Relaxed crystal structures

BeF2 (P3121), relaxed in PBE:
{"group": "P3_121", "cell": {"a": 4.844, "c": 5.298}, "sites": [["Be", "3a", 0.476, 0, "1/3"], ["F", "6c", 0.1606, 0.7432, 0.4617]]}

BeF2 (I-42d), relaxed in PBE:
{"group": "I-42d", "cell": {"a": 4.809, "c": 7.132}, "sites": [["Be", "4a", 0, 0, 0], ["F", "8d", 0.0938, 0.25, 0.125]]}

BeF2 (P63/mmc), relaxed in PBE:
{"group": "P6_3/mmc", "cell": {"a": 5.091, "c": 8.317}, "sites": [["Be", "4f", "1/3", "2/3", 0.0625], ["F", "2c", "1/3", "2/3", 0.25], ["F", "6g", 0.5, 0, 0]]}

BeF2 (I-43m), relaxed in PBE:
{"group": "I-43m", "cell": {"a": 8.491}, "sites": [["Be", "12d", 0.25, 0.5, 0], ["F", "24g", 0.3556, 0.3556, 0.0433]]}

BeF2 (I-4m2), relaxed in PBE:
{"group": "I-4m2", "cell": {"a": 6.973, "c": 11.722}, "sites": [["Be", "2a", 0, 0, 0], ["Be", "8i", 0.2057, 0, 0.2122], ["F", "8i", 0.1814, 0, 0.0789], ["F", "4e", 0, 0, 0.2661], ["F", "8h", 0.3165, 0.8165, 0.25]]}

Be2MnF6 (I-42m), relaxed in PBE:
{"group": "I-42m", "cell": {"a": 9.143, "c": 9.718}, "sites": [["Mn", "4d", 0, 0.5, 0.25], ["Be", "8g", 0.2326, 0, 0.5], ["F", "8i", 0.366, 0.366, 0.0396], ["F", "16j", 0.3303, 0.0403, 0.3741]]}

Be2ScF7 (Cmmm), relaxed in PBE:
{"group": "Cmmm", "cell": {"a": 7.567, "b": 13.883, "c": 7.264}, "sites": [["Sc", "4e", 0.25, 0.25, 0], ["Be", "8n", 0, 0.1113, 0.2909], ["F", "16r", 0.1679, 0.1558, 0.1969], ["F", "4i", 0, 0.3041, 0], ["F", "4k", 0, 0, 0.2625], ["F", "4j", 0, 0.1363, 0.5]]}

LuBe2F7 (Cmmm), relaxed in PBE:
{"group": "Cmmm", "cell": {"a": 7.974, "b": 14.115, "c": 7.417}, "sites": [["Lu", "4e", 0.25, 0.25, 0], ["Be", "8n", 0, 0.1096, 0.2948], ["F", "16r", 0.1593, 0.1534, 0.2032], ["F", "4i", 0, 0.3081, 0], ["F", "4k", 0, 0, 0.2669], ["F", "4j", 0, 0.1341, 0.5]]}

YBe2F7 (Cmmm), relaxed in PBE:
{"group": "Cmmm", "cell": {"a": 8.116, "b": 14.185, "c": 7.457}, "sites": [["Y", "4e", 0.25, 0.25, 0], ["Be", "8n", 0, 0.1091, 0.2957], ["F", "16r", 0.1564, 0.1528, 0.2047], ["F", "4i", 0, 0.3081, 0], ["F", "4k", 0, 0, 0.2677], ["F", "4j", 0, 0.1334, 0.5]]}

YBe2F7 (Imma), relaxed in PBE:
{"group": "Imma", "cell": {"a": 12.048, "b": 8.124, "c": 10.95}, "sites": [["Y", "4a", 0, 0, 0], ["Be", "8i", 0.1821, 0.25, 0.1814], ["F", "16j", 0.1268, 0.0946, 0.1258], ["F", "4e", 0, 0.25, -0.0743], ["F", "8i", 0.1859, 0.25, 0.327]]}

BeF2 (I4132), relaxed in PBE:
{"group": "I4_132", "cell": {"a": 9.534}, "sites": [["Be", "12c", 0.125, 0, 0.25], ["F", "24h", 0.125, 0.2317, 0.0183]]}
